Relaxed structures from a DFT study of an N vacancy near the interface of SiO2 on GaN(1-100)

They can include metastable forms and reference structures, such as a clean host or a free molecule. Learned potentials proposed many of the starting structures, and made any amorphous part.

A periodic cell (Ga80H4N79O70Si35, net moment 1 μB), relaxed in r2SCAN:
268
Lattice="12.7344 0 0 0 10.3688 0 -0.7418 0.9081 25.2844" pbc="T T T"
N 10.884 4.725 0.412
Ga 10.887 2.752 0.584
N 4.561 4.859 0.637
Ga 1.381 8.068 0.617
N 10.826 9.909 0.632
N 1.445 10.057 0.608
Ga 1.392 2.82 0.685
N 7.703 4.628 0.697
N 1.391 4.774 0.671
Ga 7.724 8.032 0.698
Ga 10.922 7.957 0.653
Ga 4.578 2.9 0.809
Ga 4.534 8.08 0.824
Ga 7.716 2.716 0.943
N 4.588 10.035 0.859
N 7.675 10.001 0.909
Ga 12.493 0.263 1.475
Ga 9.329 5.38 1.543
Ga 12.474 5.449 1.468
N 12.493 2.215 1.563
Ga 2.958 5.509 1.605
N 9.332 7.327 1.625
N 12.54 7.397 1.595
Ga 9.328 0.227 1.719
Ga 2.945 0.304 1.733
N 9.39 2.172 1.719
N 2.966 2.254 1.688
Ga 6.161 5.44 1.658
N 6.148 7.384 1.692
N 2.903 7.452 1.698
Ga 6.128 0.283 1.849
N 6.099 2.222 1.837
N 12.478 9.984 3.333
Ga 12.491 2.861 3.401
N 2.963 4.841 3.443
N 9.342 4.786 3.416
N 12.504 4.822 3.35
Ga 12.524 8.03 3.433
Ga 9.358 2.833 3.516
Ga 2.959 2.883 3.502
N 6.147 4.81 3.498
Ga 6.149 8.008 3.531
Ga 9.341 7.983 3.464
Ga 2.922 8.057 3.533
N 9.324 9.94 3.519
Ga 6.138 2.861 3.613
N 2.887 10.016 3.568
N 6.119 9.957 3.62
Ga 10.938 5.435 4.343
Ga 10.939 0.235 4.364
Ga 1.222 0.314 4.424
N 7.764 2.191 4.446
N 10.951 2.195 4.4
N 1.342 2.268 4.357
Ga 4.543 5.447 4.41
Ga 7.765 5.428 4.392
Ga 1.349 5.461 4.36
N 4.531 7.393 4.434
N 7.757 7.372 4.422
N 10.949 7.38 4.385
Ga 7.75 0.232 4.455
Ga 4.506 0.254 4.472
N 4.523 2.206 4.454
N 1.346 7.434 4.468
Ga 1.363 2.843 6.207
Ga 10.942 2.837 6.227
N 1.38 4.796 6.198
N 4.568 4.763 6.241
N 7.771 4.78 6.231
N 10.95 4.795 6.196
Ga 10.971 8.01 6.227
N 10.947 9.958 6.201
Ga 4.54 2.804 6.278
Ga 7.766 2.827 6.27
Ga 4.57 7.999 6.278
Ga 7.772 8.007 6.261
Ga 1.456 8.068 6.331
N 4.545 9.948 6.281
N 7.76 9.959 6.277
Ga -0.136 10.615 7.006
N 2.923 2.112 7.131
N -0.21 2.203 7.143
Ga -0.198 5.434 7.142
N 6.162 2.182 7.165
N 9.362 2.19 7.175
Ga 2.972 5.396 7.152
Ga 6.172 5.409 7.153
Ga 9.366 5.419 7.152
N 3.016 7.329 7.246
N -0.168 7.396 7.193
N 6.17 7.361 7.173
N 9.383 7.369 7.153
Ga 2.903 10.481 7.169
Ga 6.152 10.597 7.17
Ga 9.372 10.603 7.152
N -0.168 9.972 8.901
Ga -0.213 2.825 8.971
Ga 2.962 2.787 8.958
Ga 6.175 2.825 8.993
Ga 9.354 2.827 9.016
N 2.966 4.748 8.978
N -0.207 4.786 8.981
N 6.183 4.777 8.994
N 9.367 4.777 8.993
Ga -0.158 8.023 9.042
Ga 6.159 7.996 9.012
Ga 9.387 8.009 8.983
N 2.98 9.939 9.026
N 6.16 9.947 8.988
N 9.369 9.963 8.98
Ga 2.982 7.996 9.088
N 1.371 2.157 9.859
N 4.575 2.164 9.863
N 7.753 2.198 9.948
N 10.947 2.191 9.929
Ga 1.382 5.434 9.907
Ga 4.569 5.413 9.879
Ga 7.782 5.394 9.935
Ga 10.946 5.407 9.943
N 7.785 7.346 9.861
N 10.976 7.363 9.938
Ga 1.383 10.563 9.922
Ga 4.574 10.577 9.92
Ga 7.756 10.611 9.871
Ga 10.98 10.602 9.863
N 4.575 7.363 9.999
N 1.411 7.38 10.081
Ga 1.386 2.854 11.634
Ga 7.79 8.02 11.645
Ga 4.56 2.829 11.663
N 1.372 4.817 11.718
N 4.573 4.784 11.684
N 1.392 9.916 11.747
N 4.549 9.942 11.74
N 10.974 9.943 11.688
N 7.737 9.965 11.67
Ga 7.726 2.821 11.812
Ga 10.954 2.837 11.768
N 7.799 4.763 11.796
N 10.92 4.785 11.794
Ga 10.977 7.994 11.761
Ga 4.593 8.007 11.859
Ga 1.424 7.997 12.015
N 2.957 2.209 12.517
N -0.156 2.134 12.61
N 9.353 2.133 12.633
N 6.271 7.32 12.619
N 9.342 7.41 12.644
Ga 9.351 10.569 12.57
N 6.102 2.127 12.72
Ga -0.202 5.355 12.749
Ga 2.995 5.398 12.659
Ga 6.161 5.363 12.655
Ga -0.191 10.534 12.681
Ga 6.153 10.534 12.671
Ga 2.967 10.597 12.715
Ga 9.358 5.428 12.805
N -0.229 7.309 12.906
N 3.116 7.353 13.116
H 9.385 2.399 13.62
Si 0.04 2.746 14.243
Si 2.898 2.846 14.161
O 2.887 4.433 14.16
O 5.996 4.396 14.186
O 6.119 9.529 14.197
O 9.199 9.765 14.172
H 2.87 10.258 14.189
Si 5.763 2.823 14.326
O -0.185 4.328 14.253
Si 6.394 7.956 14.264
Si 9.242 8.169 14.251
O -0.223 9.607 14.26
Si 12.166 8.065 14.511
O 9.474 5.026 14.582
O 1.511 2.281 14.781
O 4.278 2.335 14.816
Si 3.649 7.47 14.898
O 7.855 7.594 14.894
O 10.623 7.736 14.945
O 5.23 7.072 14.958
O 11.651 1.915 15.055
O 6.674 2.136 15.434
O 3.697 8.912 15.687
O 0.19 7.38 15.754
O 2.872 6.437 15.862
Si 9.362 4.71 16.156
O 7.899 4.134 16.501
Si 11.374 2.296 16.599
O 10.386 3.541 16.601
Si 7.277 2.697 16.819
O 8.267 1.482 17.128
O 9.609 5.88 17.242
O 0.043 2.73 17.258
Si 3.903 9.173 17.293
O 10.792 1.039 17.428
Si 0.108 7.592 17.373
Si 2.798 6.421 17.495
O 0.404 9.172 17.566
O 2.799 10.304 17.656
O 1.254 6.595 17.944
O 3.638 7.721 17.98
O 5.293 9.646 18.005
O 6.308 2.944 18.071
Si 9.367 1.089 18.201
O 3.433 5.107 18.183
O 11.485 7.294 18.177
Si 1.437 9.998 18.481
Si 10.12 6.549 18.616
Si 0.433 2.516 18.811
O 9.024 10.041 18.814
O 0.809 0.975 19.068
O 1.647 3.475 19.127
O 8.942 7.526 19.129
O 9.404 2.259 19.323
O 4.154 2.804 19.381
Si 3.111 4.025 19.356
Si 5.741 2.563 19.526
Si 5.63 9.854 19.607
O 1.823 9.012 19.676
O 11.944 2.952 19.751
Si 8.552 8.908 19.844
O 6.049 1.024 19.862
O 10.435 5.615 19.929
O 6.936 8.981 20.051
Si 10.59 2.408 20.421
O 4.306 9.56 20.519
O 6.38 3.441 20.737
O 3.144 4.664 20.831
Si 2.905 8.78 20.833
O 10.887 0.918 20.943
O 3.284 7.23 20.902
O 8.161 5.349 21.151
O 5.474 5.851 21.229
O 9.421 9.098 21.216
Si 9.762 5.096 21.32
O 10.088 3.513 21.483
Si 6.685 4.81 21.539
Si 3.873 5.898 21.534
O 12.053 8.998 21.784
Si 10.707 9.922 21.79
O 2.057 9.163 22.147
O 10.341 5.785 22.704
Si 0.578 9.306 22.797
O 3.47 5.821 23.113
O 0.301 10.892 23.121
O 6.696 4.696 23.164
O 10.508 10.449 23.298
O 8.183 11.062 23.819
O 2.612 0.9 23.858
O 8.26 6.628 23.942
O 5.398 11.081 23.91
Si 9.868 6.489 24.098
O 5.618 6.839 24.131
Si 6.89 5.873 24.25
O 0.547 8.449 24.165
Si 9.718 1.055 24.275
Si 1.081 1.308 24.269
O 10.065 2.621 24.355
O 0.774 2.873 24.368
Si 4.027 6.647 24.375
O 10.434 7.949 24.368
Si 4.005 1.319 24.525
O 3.463 8.127 24.537
H 7.032 8.745 24.475
Si 6.836 1.185 24.551
O 4.053 2.914 24.552
O 6.924 2.759 24.664
H 0.684 6.023 24.991

A periodic cell (Ga80H4N79O70Si35, charge -2, net moment 1 μB), relaxed in r2SCAN:
268
Lattice="12.7344 0 0 0 10.3688 0 -0.7418 0.9081 25.2844" pbc="T T T"
N 10.874 4.735 0.398
Ga 10.874 2.76 0.582
N 4.555 4.868 0.636
Ga 1.371 8.078 0.633
N 10.799 9.917 0.611
N 1.433 10.066 0.605
Ga 1.382 2.827 0.694
N 7.695 4.636 0.69
N 1.386 4.782 0.672
Ga 7.712 8.038 0.706
Ga 10.913 7.967 0.66
Ga 4.564 2.905 0.821
Ga 4.519 8.091 0.842
Ga 7.703 2.721 0.947
N 4.564 10.047 0.867
N 7.656 10.008 0.9
Ga 12.472 0.269 1.478
N 12.477 2.225 1.549
Ga 12.47 5.457 1.481
Ga 9.323 5.386 1.553
Ga 2.949 5.519 1.623
N 9.321 7.333 1.62
N 12.53 7.404 1.589
Ga 9.312 0.231 1.72
N 9.377 2.177 1.711
N 2.954 2.259 1.686
Ga 6.152 5.445 1.672
N 6.138 7.389 1.693
N 2.894 7.463 1.705
Ga 2.914 0.309 1.777
N 6.088 2.228 1.836
Ga 6.111 0.288 1.86
N 12.497 4.831 3.346
N 12.439 9.982 3.291
Ga 12.485 2.869 3.402
N 2.963 4.844 3.442
N 9.335 4.785 3.41
Ga 12.527 8.04 3.448
Ga 9.35 2.832 3.52
Ga 2.946 2.885 3.51
N 6.144 4.806 3.497
Ga 6.137 8.009 3.544
Ga 9.335 7.987 3.47
N 9.298 9.94 3.505
Ga 6.125 2.856 3.624
Ga 2.901 8.07 3.561
N 2.838 10.027 3.602
N 6.1 9.956 3.618
N 1.332 2.297 4.335
Ga 10.936 5.44 4.345
Ga 10.922 0.226 4.359
N 7.755 2.186 4.442
N 10.94 2.193 4.391
Ga 4.537 5.441 4.421
Ga 7.76 5.425 4.397
Ga 1.349 5.471 4.377
N 4.526 7.386 4.435
N 7.752 7.368 4.419
N 10.94 7.381 4.377
Ga 4.476 0.239 4.494
Ga 7.732 0.226 4.462
Ga 1.117 0.331 4.526
N 4.514 2.194 4.45
N 1.339 7.434 4.485
Ga 1.363 2.825 6.204
Ga 10.939 2.839 6.224
N 4.58 4.731 6.237
N 1.391 4.781 6.202
N 7.776 4.77 6.231
N 10.952 4.796 6.19
Ga 10.987 8.009 6.229
N 10.893 9.945 6.187
Ga 4.525 2.769 6.287
Ga 7.762 2.818 6.272
Ga 4.58 7.978 6.293
Ga 7.779 8 6.265
N 4.579 9.924 6.29
N 7.754 9.949 6.277
Ga 1.524 8.144 6.379
Ga -0.107 0.263 6.836
N 2.915 2.061 7.124
N 12.51 2.224 7.141
Ga -0.183 5.436 7.135
Ga 9.374 5.413 7.148
Ga 2.856 10.349 7.139
Ga 9.364 10.595 7.148
N 6.164 2.166 7.168
N 9.356 2.185 7.174
Ga 2.986 5.36 7.161
Ga 6.173 5.391 7.153
N 6.19 7.34 7.179
N -0.148 7.388 7.178
N 9.39 7.359 7.153
Ga 6.151 10.58 7.176
N 3.066 7.26 7.277
N -0.152 9.974 8.843
Ga 2.968 2.747 8.937
Ga -0.206 2.815 8.956
Ga 6.179 2.81 8.991
Ga 9.361 2.817 9.009
N 2.976 4.71 8.993
N -0.198 4.778 8.984
N 6.193 4.761 9
N 9.376 4.768 8.995
Ga -0.143 8.029 9.008
Ga 6.169 7.98 9.014
Ga 9.398 8.002 8.976
N 6.177 9.93 9.001
N 9.375 9.955 8.982
Ga 3.005 7.972 9.09
N 3.014 9.911 9.053
Ga 11.01 10.592 9.821
N 1.375 2.138 9.856
N 4.586 2.144 9.87
N 10.953 2.181 9.926
Ga 1.393 5.42 9.897
Ga 4.574 5.394 9.878
Ga 7.791 5.383 9.929
Ga 10.961 5.404 9.929
N 7.798 7.334 9.869
N 10.99 7.359 9.931
Ga 1.392 10.542 9.881
Ga 4.586 10.557 9.923
Ga 7.768 10.601 9.871
N 7.761 2.189 9.954
N 4.597 7.342 10.021
N 1.419 7.364 10.078
Ga 1.396 2.842 11.616
Ga 7.801 8.013 11.645
Ga 4.569 2.818 11.654
N 1.382 4.806 11.721
N 4.587 4.772 11.694
Ga 10.99 7.991 11.742
N 1.4 9.908 11.734
N 10.99 9.939 11.668
N 7.749 9.957 11.679
Ga 7.736 2.813 11.806
Ga 10.964 2.828 11.75
N 7.81 4.756 11.803
N 10.93 4.779 11.794
N 4.568 9.933 11.76
Ga 4.607 7.997 11.863
Ga 1.433 7.987 11.986
N 2.965 2.203 12.52
N -0.147 2.126 12.61
N 9.366 2.127 12.632
N 6.29 7.314 12.641
N 9.359 7.406 12.649
Ga 9.371 10.562 12.55
N 6.112 2.122 12.731
Ga -0.192 5.347 12.738
Ga 3.004 5.393 12.653
Ga 6.172 5.356 12.653
Ga -0.178 10.525 12.659
Ga 6.167 10.527 12.677
Ga 2.972 10.586 12.701
Ga 9.37 5.424 12.792
N -0.218 7.302 12.906
N 3.142 7.344 13.14
H 9.4 2.389 13.618
Si 0.049 2.743 14.231
Si 2.903 2.842 14.154
O 2.893 4.43 14.163
O 6.003 4.398 14.199
Si 9.264 8.17 14.246
O 6.146 9.531 14.219
O 9.233 9.766 14.167
H 2.857 10.264 14.181
Si 5.765 2.824 14.321
O -0.185 4.324 14.256
Si 6.419 7.956 14.275
O -0.219 9.608 14.255
Si 12.179 8.063 14.495
O 9.468 5.026 14.586
O 1.517 2.285 14.788
O 4.282 2.337 14.824
Si 3.673 7.465 14.894
O 7.882 7.603 14.911
O 5.258 7.086 14.998
O 10.641 7.732 14.954
O 11.662 1.918 15.062
O 6.674 2.146 15.443
O 3.699 8.909 15.694
O 0.206 7.388 15.752
O 2.898 6.436 15.876
Si 9.363 4.718 16.153
O 7.901 4.151 16.528
Si 11.38 2.309 16.594
O 10.383 3.546 16.609
Si 7.273 2.712 16.82
O 8.264 1.499 17.14
O 9.622 5.886 17.243
O 0.043 2.75 17.265
Si 3.91 9.177 17.289
O 10.798 1.056 17.435
Si 0.118 7.6 17.364
Si 2.811 6.431 17.5
O 0.41 9.182 17.569
O 2.809 10.312 17.66
O 1.264 6.608 17.947
O 3.646 7.732 17.994
O 5.298 9.655 18.007
O 6.297 2.95 18.073
Si 9.372 1.108 18.202
O 3.441 5.12 18.202
O 11.498 7.302 18.178
Si 1.445 10.006 18.479
Si 10.129 6.559 18.613
Si 0.436 2.527 18.813
O 9.027 10.058 18.813
O 0.818 0.987 19.064
O 1.65 3.485 19.132
O 8.95 7.541 19.117
O 9.407 2.276 19.326
O 4.152 2.812 19.397
Si 3.112 4.037 19.37
Si 5.741 2.571 19.53
Si 5.631 9.861 19.608
O 1.828 9.024 19.678
O 11.952 2.963 19.76
Si 8.559 8.92 19.839
O 6.048 1.031 19.865
O 10.437 5.63 19.929
O 6.942 8.99 20.046
Si 10.594 2.42 20.425
O 4.309 9.566 20.521
O 6.385 3.448 20.735
O 3.135 4.674 20.844
Si 2.904 8.788 20.84
O 10.891 0.924 20.926
O 3.287 7.238 20.896
O 8.158 5.355 21.137
O 5.468 5.851 21.223
O 9.426 9.107 21.207
Si 9.76 5.113 21.323
O 10.091 3.528 21.48
Si 6.685 4.818 21.543
Si 3.87 5.909 21.547
O 12.054 9.013 21.784
Si 10.708 9.936 21.791
O 2.053 9.171 22.146
O 10.338 5.805 22.698
Si 0.576 9.321 22.809
O 3.456 5.84 23.116
O 0.296 10.906 23.119
O 6.697 4.699 23.159
O 10.489 10.478 23.282
O 8.155 11.075 23.799
O 2.6 0.911 23.853
O 8.251 6.629 23.916
O 5.373 11.092 23.908
Si 9.857 6.502 24.104
O 5.61 6.834 24.105
O 0.545 8.461 24.167
Si 9.688 1.069 24.272
Si 1.07 1.319 24.283
O 10.03 2.636 24.339
Si 6.884 5.878 24.254
O 0.763 2.885 24.363
Si 4.022 6.659 24.389
O 10.41 7.97 24.355
Si 3.984 1.328 24.541
O 3.471 8.143 24.537
H 7.012 8.748 24.48
Si 6.813 1.194 24.552
O 4.035 2.925 24.553
O 6.903 2.768 24.66
H 0.681 6.035 24.994

A periodic cell (Ga80H4N79O70Si35, charge -4, net moment 1 μB), relaxed in r2SCAN:
268
Lattice="12.7344 0 0 0 10.3688 0 -0.7418 0.9081 25.2844" pbc="T T T"
N 10.869 4.734 0.376
Ga 10.879 2.756 0.572
N 4.566 4.877 0.619
Ga 1.366 8.077 0.628
N 10.786 9.912 0.582
N 1.448 10.066 0.566
Ga 1.391 2.823 0.678
N 7.696 4.64 0.679
N 1.39 4.779 0.656
Ga 7.716 8.043 0.716
Ga 10.908 7.964 0.655
Ga 4.58 2.911 0.807
Ga 4.522 8.1 0.835
N 4.588 10.055 0.834
N 7.665 10.013 0.894
Ga 7.718 2.722 0.951
Ga 12.473 0.261 1.449
N 12.486 2.216 1.514
Ga 12.471 5.448 1.477
Ga 9.327 5.385 1.563
Ga 2.95 5.523 1.613
N 9.32 7.332 1.619
N 12.522 7.392 1.557
Ga 9.328 0.227 1.735
Ga 2.934 0.309 1.746
N 9.389 2.175 1.705
N 2.973 2.26 1.655
Ga 6.155 5.455 1.678
N 6.136 7.399 1.691
N 2.896 7.465 1.676
N 6.099 2.235 1.827
Ga 6.117 0.293 1.865
N 12.444 9.958 3.225
N 12.476 4.802 3.318
Ga 12.497 2.845 3.39
N 2.988 4.848 3.417
N 9.329 4.773 3.405
Ga 12.52 8.027 3.435
Ga 9.372 2.818 3.528
Ga 2.969 2.897 3.489
N 6.145 4.817 3.491
Ga 9.341 7.986 3.487
N 9.319 9.937 3.515
N 2.882 10.016 3.54
Ga 6.139 2.865 3.622
Ga 6.129 8.029 3.554
Ga 2.88 8.061 3.55
N 6.104 9.976 3.627
N 1.361 2.322 4.289
Ga 10.992 0.191 4.395
N 4.529 2.222 4.449
N 7.767 2.19 4.437
N 10.959 2.16 4.372
Ga 1.339 5.42 4.351
Ga 7.762 5.428 4.401
Ga 10.937 5.414 4.352
Ga 4.538 5.481 4.412
N 1.32 7.35 4.408
N 4.512 7.422 4.431
N 7.741 7.373 4.418
N 10.936 7.354 4.377
Ga 7.752 0.228 4.473
Ga 1.179 0.308 4.472
Ga 4.463 0.264 4.506
Ga 10.99 2.748 6.229
Ga 1.391 2.789 6.195
N 10.918 4.718 6.172
N 1.372 4.766 6.184
N 4.575 4.817 6.227
N 7.759 4.774 6.231
Ga 10.972 7.998 6.248
N 10.969 9.92 6.205
Ga 7.787 2.815 6.276
Ga 4.575 2.866 6.278
Ga 4.486 8.037 6.299
Ga 7.748 8.014 6.271
Ga 1.238 8.085 6.329
N 4.476 9.986 6.316
N 7.746 9.961 6.289
Ga 0.351 10.385 6.78
N -0.171 2.154 7.119
Ga 2.94 5.413 7.141
Ga 6.164 5.439 7.149
Ga 9.374 5.397 7.138
Ga 9.424 10.566 7.14
Ga 2.783 0.269 7.23
N 6.182 2.188 7.163
N 9.37 2.159 7.173
N 3.017 2.283 7.165
Ga 12.505 5.318 7.151
N 2.934 7.342 7.222
N 9.343 7.344 7.152
N 6.131 7.387 7.171
Ga 6.116 10.598 7.169
N 12.431 7.208 7.256
Ga -0.188 2.737 8.928
Ga 2.985 2.832 8.973
Ga 6.182 2.827 8.987
Ga 9.374 2.797 9.001
N -0.204 4.705 9.016
N 2.969 4.786 8.999
N 6.181 4.782 8.995
N 9.365 4.751 8.993
Ga -0.183 7.993 9.021
Ga 6.146 8.008 9.01
Ga 9.384 7.985 8.976
N -0.167 9.907 8.978
N 9.37 9.937 8.991
N 6.17 9.956 9.004
Ga 2.961 8.012 9.054
N 3.035 9.936 9.099
Ga 11.009 10.558 9.843
N 1.403 2.132 9.866
N 4.599 2.171 9.888
N 10.953 2.152 9.931
Ga 1.371 5.424 9.903
Ga 4.567 5.434 9.879
Ga 7.785 5.387 9.919
Ga 10.957 5.373 9.927
N 7.772 7.338 9.874
Ga 1.391 10.525 9.897
Ga 4.589 10.578 9.949
Ga 7.772 10.603 9.864
N 7.763 2.192 9.954
N 10.949 7.321 9.963
N 4.571 7.373 10.01
N 1.403 7.358 10.083
Ga 1.393 2.837 11.614
Ga 7.789 8.017 11.647
Ga 4.572 2.835 11.663
Ga 10.963 2.812 11.74
N 1.373 4.801 11.734
N 4.581 4.79 11.699
Ga 10.97 7.984 11.75
N 10.967 9.928 11.717
N 7.743 9.963 11.688
Ga 7.736 2.816 11.799
N 7.801 4.761 11.803
N 10.919 4.762 11.808
N 1.412 9.91 11.781
N 4.576 9.948 11.792
Ga 4.588 8.011 11.858
Ga 1.421 7.987 11.971
N 2.968 2.215 12.535
N -0.148 2.117 12.62
N 9.359 2.127 12.641
Ga 9.358 10.561 12.574
N 6.114 2.133 12.748
Ga -0.202 5.341 12.737
Ga 2.992 5.409 12.653
Ga 6.165 5.369 12.65
N 6.277 7.326 12.657
N 9.339 7.403 12.67
Ga -0.184 10.508 12.671
Ga 6.17 10.532 12.695
Ga 2.976 10.592 12.726
Ga 9.362 5.421 12.786
N -0.235 7.295 12.92
N 3.152 7.348 13.175
H 9.395 2.409 13.621
Si 0.049 2.743 14.227
Si 2.903 2.859 14.158
O 2.89 4.446 14.173
O 6.008 4.417 14.211
O 6.156 9.539 14.249
O 9.209 9.764 14.198
H 2.897 10.317 14.219
Si 5.763 2.844 14.322
O -0.199 4.322 14.27
Si 6.417 7.961 14.289
Si 9.252 8.167 14.26
O -0.226 9.602 14.288
Si 12.167 8.055 14.497
O 9.45 5.015 14.594
O 1.517 2.301 14.804
O 4.282 2.368 14.847
Si 3.68 7.46 14.901
O 7.875 7.597 14.937
O 5.268 7.098 15.041
O 10.63 7.732 14.975
O 11.667 1.913 15.071
O 6.675 2.166 15.45
O 3.689 8.905 15.714
O 0.193 7.372 15.763
O 2.909 6.435 15.902
Si 9.361 4.718 16.157
Si 11.379 2.31 16.592
O 10.375 3.54 16.621
O 7.904 4.162 16.573
Si 7.268 2.72 16.826
O 8.257 1.502 17.147
O 9.642 5.887 17.244
O 0.037 2.755 17.276
Si 3.915 9.174 17.297
O 10.798 1.057 17.441
Si 0.121 7.599 17.365
Si 2.816 6.437 17.517
O 0.42 9.182 17.567
O 2.822 10.318 17.683
O 1.268 6.614 17.965
O 3.649 7.737 18.021
O 5.307 9.651 18.013
O 6.284 2.94 18.078
Si 9.37 1.111 18.2
O 3.443 5.125 18.228
O 11.506 7.313 18.199
Si 1.45 10.007 18.482
Si 10.136 6.561 18.613
Si 0.432 2.526 18.817
O 9.02 10.063 18.814
O 0.816 0.986 19.065
O 1.649 3.481 19.138
O 8.952 7.542 19.113
O 9.405 2.282 19.324
O 4.147 2.805 19.409
Si 3.11 4.034 19.384
Si 5.736 2.564 19.536
Si 5.634 9.854 19.613
O 1.825 9.026 19.683
O 11.954 2.966 19.769
Si 8.563 8.919 19.838
O 6.045 1.024 19.874
O 10.435 5.627 19.928
O 6.946 8.985 20.051
Si 10.592 2.418 20.424
O 4.312 9.553 20.523
O 6.386 3.439 20.736
Si 2.906 8.775 20.837
O 10.89 0.916 20.9
O 3.128 4.662 20.861
O 3.286 7.223 20.874
O 8.154 5.347 21.126
O 5.463 5.839 21.205
O 9.434 9.103 21.201
Si 9.757 5.112 21.324
O 10.086 3.525 21.477
Si 6.682 4.812 21.544
Si 3.868 5.904 21.549
O 12.062 9.015 21.766
Si 10.716 9.936 21.785
O 2.061 9.151 22.144
O 10.341 5.809 22.685
Si 0.58 9.32 22.801
O 3.451 5.853 23.111
O 0.32 10.911 23.085
O 6.686 4.692 23.152
O 10.499 10.496 23.263
O 2.622 0.929 23.816
O 8.153 11.075 23.768
O 8.246 6.613 23.877
O 5.394 11.108 23.877
Si 9.851 6.502 24.1
O 5.615 6.832 24.07
O 0.537 8.46 24.151
Si 9.682 1.071 24.261
Si 1.089 1.323 24.259
O 10.022 2.639 24.315
O 0.778 2.889 24.331
Si 6.883 5.874 24.251
O 10.382 7.981 24.327
Si 4.031 6.67 24.386
Si 6.826 1.197 24.548
Si 4.005 1.339 24.52
O 4.06 2.937 24.529
O 3.492 8.159 24.515
H 7.01 8.744 24.487
O 6.927 2.771 24.656
H 0.682 6.038 24.98
